Relaxed structures from a DFT study of an O vacancy in amorphous In-Ga-Zn oxide (In:Ga:Zn = 2:3:1)

They can include metastable forms and reference structures, such as a clean host or a free molecule. Learned potentials proposed many of the starting structures, and made any amorphous part.

A periodic cell (Ga36In24O101Zn12, charge +2), relaxed in HSE06:
173
Lattice="12.9451 0 0 0 12.9451 0 0 0 12.9451" pbc="T T T"
O 4.143 7.539 0.037
Ga 3.518 9.279 0.062
O 10.133 8.916 0.238
O 0.184 1.349 0.335
In 0.05 3.542 0.269
O 5.764 0.184 0.358
In 7.852 0.228 0.506
In 2.964 5.799 0.491
O 6.883 6.49 0.522
O 0.751 11.637 0.541
O 7.106 3.554 0.588
O 12.177 5.416 0.616
Zn 5.175 3.577 0.687
O 9.35 1.816 0.79
Ga 12.855 7.086 0.833
O 1.774 4.115 1.167
O 0.181 9.257 1.368
In 1.794 0.616 1.478
O 6.783 9.332 1.522
O 4.068 2.28 1.649
In 11.189 1.126 1.675
O 1.572 6.985 1.724
Ga 8.035 2.736 1.942
O 9.02 5.556 1.875
O 3.124 9.516 1.918
O 8.484 11.752 1.921
O 4.205 4.936 1.951
In 7.819 7.624 1.974
Ga 10.8 8.863 1.975
O 11.844 3.085 2.065
Ga 12.848 11.09 2.2
In 5.194 0.659 2.32
O 11.707 7.298 2.303
O 7.206 1.219 2.441
In 11.034 5.191 2.364
Ga 2.917 3.506 2.467
O 11.091 10.616 2.452
Ga 1.544 8.7 2.659
Ga 7.144 10.721 2.652
O 3.167 12.615 2.728
O 12.799 12.91 2.735
Ga 3.801 10.883 2.949
O 5.528 11.513 3.013
Zn 5.413 5.8 3.065
O 9.377 8.362 3.068
O 1.85 2.029 3.199
O 9.058 3.359 3.371
O 6.561 4.115 3.416
Zn 1.025 5.925 3.425
O 0.993 10.33 3.501
O 10.427 0.735 3.632
Zn 0.145 3.053 3.617
Ga 8.24 5.075 3.599
O 7.103 6.619 3.706
In 9.721 11.706 3.663
O 2.282 4.535 3.976
O 12.363 4.912 4.006
O 8.173 10.415 4.175
O 4.948 1.476 4.315
O 1.229 7.683 4.262
O 9.766 5.836 4.5
Ga 12.382 0.168 4.574
O 4.463 6.53 4.629
Ga 5.763 3.103 4.655
Ga 9.758 7.694 4.733
O 3.363 10.436 4.728
In 2.849 0.958 4.802
In 9.121 1.878 4.868
O 12.568 1.905 5.136
Ga 3.392 5.22 5.229
Ga 1.577 10.847 5.152
O 11.301 11.731 5.184
O 11.282 8.609 5.317
O 1.193 12.613 5.302
O 8.126 0.096 5.367
O 5.966 8.917 5.376
Ga 0.121 8.16 5.61
O 7.072 2.463 5.833
O 4.638 3.972 5.809
In 11.152 4.781 5.779
In 6.115 6.91 5.79
Ga 7.573 9.817 5.772
In 6.046 0.413 5.927
Ga 4.717 10.15 5.917
O 8.376 7.942 6.005
O 9.994 3.153 6.225
O 6.248 11.226 6.205
O 4.061 12.93 6.309
O 0.803 9.733 6.422
O 2.32 2.118 6.638
Ga 0.483 2.363 6.69
O 12.94 4.144 6.738
In 11.258 10.363 6.662
O 7.301 5.274 6.798
O 2.669 5.489 6.903
O 12.883 6.968 7.043
O 8.954 10.604 6.966
Ga 8.503 12.441 7.089
O 10.305 6.106 7.236
Ga 6.875 3.495 7.373
Ga 8.545 6.55 7.371
O 9.888 0.549 7.549
Zn 3.658 3.338 7.478
Ga 0.943 5.482 7.513
O 4.13 10.145 7.639
Zn 2.934 0.291 7.797
O 5.408 7.156 7.771
O 5.369 2.477 7.981
O 12.845 1.55 8.208
In 10.015 2.53 8.204
O 10.913 8.937 8.158
Zn 5.71 11.171 8.193
O 7.009 12.805 8.18
Zn 3.697 6.5 8.293
Ga 11.428 7.146 8.283
In 2.189 9.737 8.373
O 11.82 11.387 8.532
O 1.952 11.775 8.498
O 8.042 3.03 8.709
O 8.251 7.564 8.849
Zn 0.339 12.666 8.787
In 8.957 9.555 8.958
O 11.133 4.002 9.133
O 2.861 7.937 9.212
O 6.921 10.091 9.213
Zn 10.533 12.727 9.224
O 3.653 4.585 9.332
O 0.987 5.537 9.303
In 6.266 8.004 9.423
O 0.445 9.033 9.406
O 3.23 1.409 9.463
Ga 5.067 1.55 9.576
Ga 11.873 9.945 9.741
In 12.448 2.543 10.028
O 11.38 6.637 10.026
O 9.342 11.441 9.957
O 10.635 1.448 10.107
In 7.443 12.238 10.279
Ga 2.114 4.63 10.442
O 5.356 12.823 10.405
Ga 7.678 2.729 10.509
O 5.849 2.905 10.62
Ga 4.994 4.559 10.63
O 5.941 6.101 10.647
In 1.287 7.534 10.561
O 10.328 9.222 10.634
O 0.468 0.463 10.693
Ga 10.649 4.92 10.703
Ga 2.146 1.273 10.962
O 1.397 3.012 10.975
O 8.913 3.856 11.247
O 8.034 1.094 11.276
O 6.362 8.598 11.398
O 12.255 10.824 11.448
Ga 10.758 7.72 11.644
O 11.548 3.491 11.716
O 1.82 5.92 11.715
Zn 9.953 2.062 11.851
O 9.849 6.154 11.928
O 2.048 9.214 11.925
O 12.604 7.958 12.124
Ga 4.555 12.485 12.119
O 4.142 4.449 12.206
Ga 5.739 7.113 12.209
In 9.957 10.805 12.165
O 7.886 11.37 12.203
Ga 12.65 12.656 12.241
O 2.947 0.445 12.377
O 4.607 10.681 12.545
Ga 0.469 9.836 12.56
Zn 6.519 10.042 12.644
In 8.307 5.12 12.842
O 10.888 12.658 12.866

A periodic cell (Ga36In24O101Zn12, charge +2), relaxed in r2SCAN:
173
Lattice="12.9451 0 0 0 12.9451 0 0 0 12.9451" pbc="T T T"
Ga 3.491 9.272 0.068
O 0.132 1.316 0.326
In 12.943 3.497 0.262
O 10.022 8.833 0.324
O 5.733 0.176 0.373
In 2.885 5.814 0.433
In 7.832 0.231 0.495
O 7.184 3.515 0.493
O 12.039 5.332 0.593
O 0.755 11.636 0.556
O 6.753 6.554 0.666
Ga 12.866 6.928 0.747
O 9.399 1.793 0.762
O 1.8 4.048 1.061
Zn 5.458 3.629 1.162
O 0.125 9.29 1.432
In 1.753 0.568 1.472
O 6.81 9.332 1.476
In 11.205 1.079 1.673
O 1.541 6.965 1.731
O 4.182 2.36 1.781
O 4.241 5.022 1.78
O 8.972 5.611 1.784
Ga 8.167 2.754 1.861
In 8.012 7.687 1.871
O 3.102 9.489 1.93
O 8.47 11.768 1.918
Ga 10.918 8.843 1.997
O 11.833 3.055 2.09
Ga 12.853 11.1 2.238
O 11.762 7.23 2.282
In 5.226 0.627 2.372
O 7.227 1.298 2.41
Ga 2.882 3.512 2.438
In 10.962 5.158 2.395
O 11.081 10.646 2.424
Ga 7.139 10.704 2.638
Ga 1.497 8.68 2.677
O 3.164 12.613 2.749
O 12.815 12.915 2.773
Zn 5.435 6.018 2.873
Ga 3.781 10.855 2.982
O 5.515 11.484 3.014
O 9.467 8.431 3.112
O 1.831 2.032 3.162
O 6.482 4.181 3.234
O 9.076 3.447 3.326
Zn 0.942 5.939 3.445
Ga 8.198 5.147 3.513
O 1.004 10.334 3.536
O 10.418 0.753 3.645
Zn 0.122 3.038 3.626
O 7.132 6.71 3.663
In 9.719 11.71 3.66
O 2.303 4.591 3.888
O 12.345 4.883 4.041
O 8.153 10.458 4.186
O 1.205 7.674 4.286
O 4.958 1.498 4.362
Ga 5.736 3.184 4.544
O 9.76 5.856 4.477
O 4.478 6.615 4.473
Ga 12.372 0.173 4.616
In 2.852 0.927 4.763
In 9.093 1.937 4.838
Ga 9.75 7.709 4.766
O 3.36 10.441 4.774
Ga 3.399 5.335 5.143
O 12.576 1.915 5.158
Ga 1.572 10.84 5.199
O 11.302 11.714 5.183
O 1.18 12.613 5.348
O 8.069 0.192 5.41
O 11.298 8.594 5.37
O 5.936 9.057 5.356
O 7.101 2.646 5.709
O 4.626 4.051 5.73
In 6.113 7.021 5.682
Ga 0.139 8.133 5.681
In 11.148 4.831 5.834
Ga 7.558 9.892 5.8
O 8.346 7.996 6.008
Ga 4.736 10.328 5.981
In 6.01 0.595 6.096
O 9.991 3.183 6.219
O 6.294 11.34 6.31
O 4.029 12.818 6.288
O 0.844 9.701 6.478
O 2.371 2.124 6.604
Ga 0.522 2.371 6.697
O 2.606 5.798 6.723
In 11.232 10.352 6.685
O 0.023 4.146 6.804
O 7.242 5.352 6.78
O 8.961 10.637 6.997
O 12.834 6.916 7.097
Ga 8.501 12.482 7.089
Ga 6.854 3.571 7.304
O 10.205 6.134 7.288
Zn 3.764 3.319 7.4
Ga 8.444 6.63 7.415
O 9.938 0.541 7.53
Ga 1.01 5.486 7.531
Zn 2.88 0.323 7.747
O 5.373 7.285 7.667
O 5.429 2.195 7.762
O 4.245 10.145 7.755
O 12.905 1.51 8.198
In 9.964 2.536 8.192
Zn 3.716 6.479 8.242
O 10.896 8.919 8.212
Ga 11.387 7.117 8.325
Zn 5.67 11.387 8.283
O 7.077 12.914 8.259
In 2.251 9.726 8.405
O 11.839 11.354 8.543
O 1.987 11.766 8.495
O 7.974 3.063 8.672
O 4.157 4.619 8.829
Zn 0.356 12.625 8.783
O 8.067 7.681 8.853
In 8.943 9.578 9.011
O 11.134 4.01 9.095
Zn 10.558 12.709 9.209
O 1.346 5.56 9.314
O 3.025 7.964 9.319
In 6.024 8.35 9.252
O 6.917 10.271 9.28
O 3.206 1.423 9.431
O 0.476 9.005 9.403
Ga 5.06 1.458 9.477
Ga 11.88 9.904 9.76
In 12.422 2.509 9.992
O 9.394 11.441 10.015
O 10.595 1.437 10.081
O 11.466 6.592 10.064
In 7.477 12.244 10.312
Ga 5.022 4.503 10.439
O 5.315 12.743 10.361
Ga 7.625 2.719 10.484
O 5.781 2.796 10.554
In 1.338 7.548 10.584
O 0.463 0.421 10.681
Ga 2.035 4.646 10.739
Ga 10.618 4.894 10.692
O 10.316 9.193 10.683
Ga 2.135 1.261 10.945
O 1.314 2.971 11.004
O 6.274 5.655 11.101
O 8.9 3.823 11.188
O 8.013 1.102 11.309
O 6.225 8.535 11.298
O 12.249 10.798 11.456
O 3.644 4.629 11.628
O 11.51 3.461 11.683
Ga 10.72 7.693 11.688
Zn 9.93 2.082 11.824
O 9.744 6.162 11.84
O 1.362 5.968 11.925
O 2.004 9.21 11.955
Ga 4.539 12.477 12.114
Ga 5.708 7.054 12.196
O 12.526 8.005 12.186
In 9.932 10.765 12.223
O 7.848 11.327 12.22
Ga 12.63 12.62 12.224
O 2.938 0.461 12.387
O 4.587 10.662 12.533
In 8.078 5.215 12.624
Ga 0.419 9.808 12.606
Zn 6.478 9.986 12.594
O 4.062 7.512 12.86
O 10.874 12.606 12.881

A periodic cell (Ga36In24O101Zn12, charge +2), relaxed in HSE06:
173
Lattice="12.9451 0 0 0 12.9451 0 0 0 12.9451" pbc="T T T"
O 4.136 7.552 0.033
Ga 3.51 9.292 0.055
O 10.126 8.928 0.23
O 0.176 1.359 0.328
In 0.044 3.552 0.261
O 5.758 0.193 0.352
In 7.846 0.24 0.5
In 2.957 5.812 0.487
O 6.88 6.506 0.509
O 0.742 11.648 0.535
O 7.102 3.566 0.583
O 12.172 5.426 0.61
Zn 5.172 3.592 0.684
O 9.343 1.827 0.783
Ga 12.847 7.098 0.826
O 1.77 4.123 1.157
O 0.173 9.268 1.362
In 1.784 0.624 1.472
O 6.776 9.343 1.514
O 4.066 2.294 1.646
In 11.182 1.138 1.667
O 1.564 6.996 1.718
Ga 8.03 2.747 1.936
O 4.195 4.95 1.949
O 9.012 5.568 1.869
O 3.116 9.528 1.911
O 8.478 11.763 1.913
In 7.812 7.635 1.967
Ga 10.792 8.874 1.968
O 11.838 3.096 2.058
Ga 12.839 11.1 2.194
In 5.188 0.67 2.313
O 11.699 7.309 2.296
O 7.2 1.23 2.434
In 11.027 5.201 2.356
O 11.082 10.627 2.445
Ga 2.91 3.517 2.461
Ga 7.137 10.732 2.644
Ga 1.537 8.711 2.653
O 3.16 12.626 2.719
O 12.792 12.921 2.728
Ga 3.795 10.894 2.941
O 5.522 11.524 3.006
Zn 5.405 5.811 3.062
O 9.369 8.373 3.061
O 1.844 2.039 3.191
O 9.053 3.371 3.365
O 6.554 4.125 3.41
Zn 1.016 5.936 3.418
O 0.983 10.34 3.495
O 10.421 0.746 3.624
Zn 0.139 3.065 3.611
Ga 8.233 5.086 3.593
O 7.095 6.63 3.699
In 9.713 11.718 3.657
O 2.272 4.545 3.97
O 12.355 4.923 3.999
O 8.166 10.426 4.166
O 4.942 1.485 4.308
O 1.222 7.693 4.255
O 9.758 5.848 4.495
Ga 12.376 0.179 4.567
Ga 5.757 3.113 4.648
O 4.452 6.544 4.625
Ga 9.751 7.705 4.726
O 3.357 10.447 4.719
In 2.843 0.968 4.796
In 9.115 1.889 4.861
O 12.562 1.916 5.129
Ga 1.571 10.858 5.144
Ga 3.384 5.231 5.222
O 11.295 11.742 5.176
O 11.276 8.62 5.31
O 1.188 12.624 5.295
O 8.122 0.105 5.358
O 5.959 8.926 5.367
Ga 0.115 8.171 5.604
O 7.063 2.472 5.828
O 4.63 3.982 5.798
In 11.144 4.793 5.772
In 6.107 6.92 5.784
Ga 7.566 9.827 5.764
In 6.04 0.421 5.917
Ga 4.71 10.158 5.908
O 8.371 7.954 5.998
O 9.986 3.165 6.218
O 6.24 11.236 6.195
O 4.054 12.942 6.303
O 0.802 9.741 6.415
O 2.312 2.128 6.632
Ga 0.475 2.374 6.684
O 12.932 4.155 6.733
In 11.247 10.373 6.654
O 7.293 5.286 6.791
O 2.663 5.49 6.9
O 12.876 6.979 7.036
O 8.946 10.616 6.958
Ga 8.496 12.453 7.081
O 10.297 6.117 7.231
Ga 6.867 3.507 7.367
Ga 8.538 6.562 7.364
O 9.881 0.56 7.541
Zn 3.646 3.356 7.47
Ga 0.935 5.492 7.508
O 4.124 10.153 7.63
Zn 2.925 0.305 7.79
O 5.398 7.167 7.763
O 5.358 2.497 7.978
O 12.836 1.56 8.202
In 10.007 2.541 8.197
O 10.905 8.947 8.151
Zn 5.701 11.184 8.183
O 7.001 12.817 8.17
Zn 3.687 6.511 8.287
Ga 11.421 7.157 8.277
In 2.18 9.748 8.362
O 11.813 11.398 8.524
O 1.946 11.787 8.49
O 8.034 3.04 8.702
O 8.24 7.578 8.84
Zn 0.333 12.677 8.78
In 8.948 9.567 8.951
O 11.126 4.012 9.128
O 2.855 7.951 9.205
O 6.912 10.105 9.205
Zn 10.526 12.738 9.215
O 3.642 4.598 9.33
O 0.978 5.552 9.298
In 6.254 8.02 9.413
O 0.437 9.043 9.399
O 3.221 1.423 9.458
Ga 5.058 1.566 9.571
Ga 11.866 9.956 9.733
O 9.333 11.453 9.948
In 12.439 2.552 10.023
O 11.37 6.648 10.02
O 10.626 1.458 10.099
In 7.434 12.25 10.271
Ga 2.103 4.643 10.437
O 5.348 12.839 10.399
Ga 7.671 2.742 10.502
O 5.842 2.919 10.616
Ga 4.987 4.573 10.623
O 5.932 6.117 10.636
In 1.282 7.546 10.555
O 10.32 9.234 10.627
O 0.46 0.474 10.686
Ga 10.641 4.931 10.698
Ga 2.137 1.285 10.957
O 1.386 3.025 10.972
O 8.905 3.87 11.239
O 8.027 1.107 11.269
O 6.349 8.612 11.389
O 12.247 10.835 11.441
Ga 10.751 7.731 11.638
O 11.538 3.498 11.711
O 1.812 5.932 11.711
Zn 9.945 2.067 11.844
O 9.846 6.165 11.925
O 2.04 9.226 11.918
O 12.596 7.97 12.117
Ga 4.547 12.498 12.113
O 4.143 4.469 12.205
Ga 5.729 7.125 12.2
In 9.948 10.816 12.157
O 7.878 11.382 12.195
Ga 12.642 12.667 12.233
O 2.939 0.457 12.372
O 4.599 10.695 12.54
Ga 0.461 9.848 12.553
Zn 6.511 10.055 12.637
In 8.301 5.132 12.836
O 10.878 12.67 12.856

A periodic cell (Ga36In24O101Zn12), relaxed in r2SCAN:
173
Lattice="12.9451 0 0 0 12.9451 0 0 0 12.9451" pbc="T T T"
Ga 3.48 9.194 0.016
In 0.011 3.445 0.187
In 2.85 5.705 0.247
O 0.317 1.303 0.321
O 10.224 9.186 0.33
O 11.953 5.291 0.352
O 5.67 0.115 0.485
O 0.728 11.58 0.542
In 7.763 0.255 0.644
O 7.051 3.396 0.578
Ga 12.769 6.9 0.637
Zn 5.219 3.3 0.831
O 9.312 1.787 0.936
O 6.532 6.429 0.955
O 1.724 4.093 1.107
O 0.046 9.26 1.41
In 1.927 0.715 1.511
O 1.497 6.934 1.501
O 6.889 9.298 1.48
O 4.221 4.817 1.613
In 8.166 7.638 1.628
O 3.924 2.154 1.654
In 11.143 1.101 1.788
O 8.964 5.168 1.844
O 3.143 9.438 1.871
Ga 8.067 2.787 2.038
O 11.856 3.033 2.042
Ga 11.019 8.945 1.986
O 8.467 11.778 2.028
O 11.659 7.174 2.132
Ga 12.906 11.191 2.235
In 11.002 5.084 2.3
In 5.178 0.59 2.515
O 7.116 1.287 2.478
Ga 2.891 3.574 2.457
Ga 1.512 8.675 2.503
O 11.155 10.733 2.518
Zn 5.561 5.851 2.639
Ga 7.16 10.641 2.68
O 12.819 0.05 2.78
O 3.163 12.566 2.827
O 9.49 8.495 2.973
Ga 3.757 10.777 3.009
O 5.506 11.391 3.066
O 1.843 2.109 3.241
Zn 1.001 5.926 3.317
O 1.113 10.368 3.413
O 6.514 4.217 3.464
O 8.997 3.296 3.573
O 7.397 6.73 3.56
Zn 0.101 3.006 3.651
Ga 8.303 5.076 3.655
O 10.44 0.713 3.775
In 9.727 11.664 3.752
O 2.423 4.729 3.88
O 12.418 4.862 3.891
O 1.245 7.71 4.057
O 4.669 6.55 4.284
O 8.127 10.435 4.272
O 4.9 1.62 4.435
O 9.88 5.888 4.493
Ga 9.777 7.75 4.607
Ga 12.343 0.14 4.655
In 2.797 0.895 4.783
Ga 5.685 3.298 4.79
O 3.355 10.239 4.765
In 9.24 1.905 5.102
Ga 1.582 10.776 5.137
O 12.59 1.883 5.189
Ga 3.451 5.524 5.184
O 11.309 8.663 5.199
In 6.348 7.109 5.323
O 11.281 11.688 5.286
O 1.149 12.533 5.304
O 7.935 0.314 5.457
Ga 0.145 8.083 5.462
O 5.917 9.06 5.735
O 4.45 4.121 5.877
In 11.416 5.023 5.854
O 8.463 8.074 5.928
Ga 7.566 9.922 5.923
Ga 4.68 10.602 6.023
O 4.037 12.548 6.035
O 6.877 2.79 6.14
In 5.924 0.681 6.21
O 10.134 3.377 6.24
O 12.82 6.595 6.408
O 0.771 9.648 6.389
O 6.372 11.398 6.439
O 2.371 1.979 6.615
Ga 0.553 2.362 6.734
O 7.25 5.661 6.705
O 2.752 6.288 6.718
In 11.326 10.205 6.704
O 0.213 4.138 6.801
O 8.988 10.665 7.071
Ga 8.417 12.507 7.098
O 9.844 0.704 7.334
Ga 8.602 6.774 7.343
Ga 6.74 4.023 7.538
O 10.274 6.087 7.463
Zn 3.646 3.37 7.577
Ga 1.13 5.609 7.554
Zn 3.096 0.397 7.72
O 4.849 1.57 7.85
O 4.223 10.208 7.783
Zn 3.994 6.953 8.11
O 12.829 1.453 8.172
In 9.949 2.688 8.162
O 11.008 8.773 8.309
In 2.21 9.836 8.371
Zn 5.729 11.289 8.405
O 2.055 11.887 8.37
O 7.132 12.912 8.396
O 5.225 4.457 8.546
O 11.804 11.369 8.494
O 7.985 3.249 8.74
O 2.296 4.468 8.678
Ga 11.383 6.881 8.71
Zn 0.392 12.604 8.736
O 8.056 7.751 8.765
O 0.194 6.425 9.004
Zn 10.524 12.768 8.97
In 8.927 9.616 9.054
O 11.261 3.995 9.174
O 2.795 7.994 9.166
In 6.02 8.178 9.358
O 6.918 10.221 9.462
O 0.554 9.383 9.607
Ga 4.951 1.36 9.679
O 3.122 1.505 9.725
Ga 11.804 9.947 9.771
O 10.474 1.455 9.937
In 12.408 2.381 9.993
O 9.442 11.54 10.011
Ga 5.247 4.439 10.391
In 7.495 12.272 10.388
Ga 7.742 2.723 10.523
Ga 2.155 4.446 10.484
O 10.681 6.431 10.47
In 1.222 7.608 10.499
O 5.315 12.66 10.496
O 5.885 2.674 10.631
O 0.419 0.391 10.681
O 10.235 9.225 10.693
Ga 10.584 4.611 10.788
Ga 2.043 1.254 11.14
O 1.196 2.978 11.153
O 8.877 3.997 11.277
O 6.344 5.572 11.302
O 8.097 1.132 11.403
O 3.75 4.431 11.431
O 6.403 8.431 11.444
O 1.495 5.832 11.549
O 12.132 10.867 11.508
O 11.386 3.16 11.764
Zn 10.013 1.654 11.913
Ga 10.428 7.775 11.866
O 1.927 9.133 12.021
O 12.421 7.963 12.076
In 9.963 10.93 12.156
Ga 4.523 12.376 12.202
Ga 5.75 7.011 12.333
O 7.87 11.402 12.294
Ga 12.679 12.647 12.285
O 2.91 0.329 12.472
O 4.614 10.553 12.506
Ga 0.316 9.782 12.568
Zn 6.554 9.961 12.604
O 9.025 6.934 12.72
In 7.966 5.133 12.794
O 4.017 7.425 12.753
O 10.876 12.869 12.805

A periodic cell (Ga36In24O101Zn12), relaxed in HSE06:
173
Lattice="12.9451 0 0 0 12.9451 0 0 0 12.9451" pbc="T T T"
Ga 3.469 9.191 0.007
In 0.021 3.413 0.182
In 2.839 5.706 0.232
O 0.441 1.301 0.274
O 10.212 9.209 0.322
O 11.993 5.262 0.36
O 5.668 0.066 0.517
O 0.712 11.546 0.526
O 7.042 3.413 0.556
Ga 12.771 6.89 0.629
In 7.749 0.275 0.654
Zn 5.221 3.3 0.827
O 9.311 1.777 0.936
O 6.553 6.452 0.968
O 1.738 4.079 1.079
O 0.038 9.236 1.404
In 2.017 0.781 1.498
O 1.494 6.928 1.489
O 6.889 9.348 1.489
O 4.218 4.822 1.591
In 8.141 7.705 1.636
O 3.924 2.158 1.664
In 11.093 1.08 1.825
O 8.976 4.937 1.832
O 3.144 9.447 1.86
Ga 8.11 2.838 2.012
O 11.862 2.985 2.018
Ga 11.026 8.932 1.962
O 11.633 7.149 2.1
O 8.461 11.822 2.056
Ga 12.914 11.202 2.223
In 11.015 5.056 2.263
O 7.093 1.352 2.421
In 5.195 0.603 2.533
Ga 2.892 3.601 2.452
Ga 1.512 8.675 2.483
O 11.173 10.713 2.516
Zn 5.559 5.84 2.635
Ga 7.153 10.688 2.693
O 12.779 0.052 2.768
O 3.17 12.582 2.821
O 9.506 8.494 2.967
Ga 3.749 10.792 3.001
O 5.496 11.408 3.083
O 1.863 2.125 3.248
Zn 0.983 5.93 3.331
O 1.132 10.378 3.384
O 6.502 4.251 3.502
O 7.455 6.72 3.536
Zn 0.093 2.976 3.639
O 8.94 3.246 3.646
Ga 8.316 5.043 3.663
In 9.757 11.623 3.743
O 10.417 0.681 3.803
O 2.442 4.77 3.86
O 12.403 4.834 3.864
O 1.216 7.725 4.034
O 4.7 6.556 4.292
O 8.133 10.448 4.272
O 4.903 1.63 4.441
O 9.888 5.873 4.482
Ga 12.35 0.121 4.65
Ga 9.784 7.733 4.595
In 2.8 0.897 4.784
Ga 5.682 3.307 4.81
O 3.359 10.252 4.755
In 9.247 1.875 5.138
Ga 1.581 10.765 5.117
O 12.593 1.861 5.186
Ga 3.462 5.544 5.181
O 11.299 8.652 5.218
In 6.389 7.117 5.288
O 11.293 11.665 5.285
O 1.159 12.522 5.272
O 7.887 0.345 5.496
Ga 0.136 8.083 5.456
O 5.929 9.05 5.728
In 11.416 5.005 5.846
O 4.419 4.12 5.869
O 8.467 8.068 5.91
Ga 7.566 9.924 5.917
Ga 4.682 10.605 6.014
O 4.043 12.558 6.026
In 5.9 0.699 6.229
O 6.838 2.807 6.179
O 10.155 3.352 6.258
O 12.836 6.565 6.353
O 0.766 9.646 6.368
O 6.37 11.388 6.442
O 2.358 1.966 6.607
Ga 0.544 2.353 6.732
O 7.246 5.682 6.713
O 2.754 6.298 6.713
In 11.327 10.198 6.709
O 0.207 4.129 6.794
O 8.973 10.663 7.078
Ga 8.381 12.498 7.106
O 9.804 0.704 7.342
Ga 8.607 6.786 7.335
Ga 1.123 5.609 7.535
O 10.279 6.101 7.453
Zn 3.64 3.376 7.573
Ga 6.744 4.045 7.558
Zn 3.089 0.394 7.718
O 4.207 10.221 7.764
O 4.828 1.551 7.874
Zn 3.987 6.987 8.115
O 12.831 1.454 8.178
In 9.937 2.685 8.174
O 11.005 8.779 8.316
In 2.21 9.852 8.38
Zn 5.742 11.251 8.403
O 2.042 11.886 8.361
O 7.115 12.886 8.415
O 11.795 11.365 8.492
O 5.231 4.462 8.559
O 2.286 4.479 8.666
Ga 11.362 6.883 8.725
O 7.991 3.266 8.756
O 8.075 7.765 8.758
Zn 0.386 12.604 8.755
O 0.181 6.452 8.973
Zn 10.511 12.766 8.96
In 8.924 9.628 9.06
O 11.247 3.986 9.184
O 2.78 8.023 9.16
In 6.053 8.159 9.389
O 6.924 10.212 9.489
O 0.55 9.395 9.611
Ga 4.936 1.36 9.704
O 3.115 1.501 9.764
Ga 11.797 9.949 9.772
O 10.48 1.454 9.929
In 12.401 2.381 9.986
O 9.437 11.542 10.017
Ga 5.247 4.445 10.399
In 7.498 12.284 10.399
Ga 7.739 2.738 10.539
Ga 2.15 4.452 10.469
O 10.668 6.426 10.484
In 1.215 7.617 10.477
O 5.332 12.675 10.524
O 5.885 2.684 10.626
O 0.413 0.39 10.687
O 10.224 9.221 10.691
Ga 10.579 4.602 10.793
O 1.181 2.991 11.125
Ga 2.023 1.261 11.171
O 8.871 4.016 11.285
O 6.335 5.577 11.322
O 8.102 1.144 11.401
O 3.741 4.441 11.415
O 1.512 5.855 11.522
O 6.44 8.416 11.471
O 12.116 10.865 11.504
O 11.39 3.154 11.763
Zn 10.024 1.645 11.913
Ga 10.419 7.782 11.877
O 1.911 9.118 12.024
O 12.402 7.955 12.078
In 9.971 10.944 12.143
Ga 4.531 12.364 12.208
O 7.89 11.425 12.302
Ga 12.7 12.65 12.299
Ga 5.748 7.014 12.35
O 2.934 0.325 12.47
O 4.607 10.537 12.476
Ga 0.302 9.775 12.563
Zn 6.555 9.981 12.597
In 7.966 5.144 12.805
O 9.078 6.909 12.816
O 4.019 7.424 12.764
O 10.908 12.883 12.827
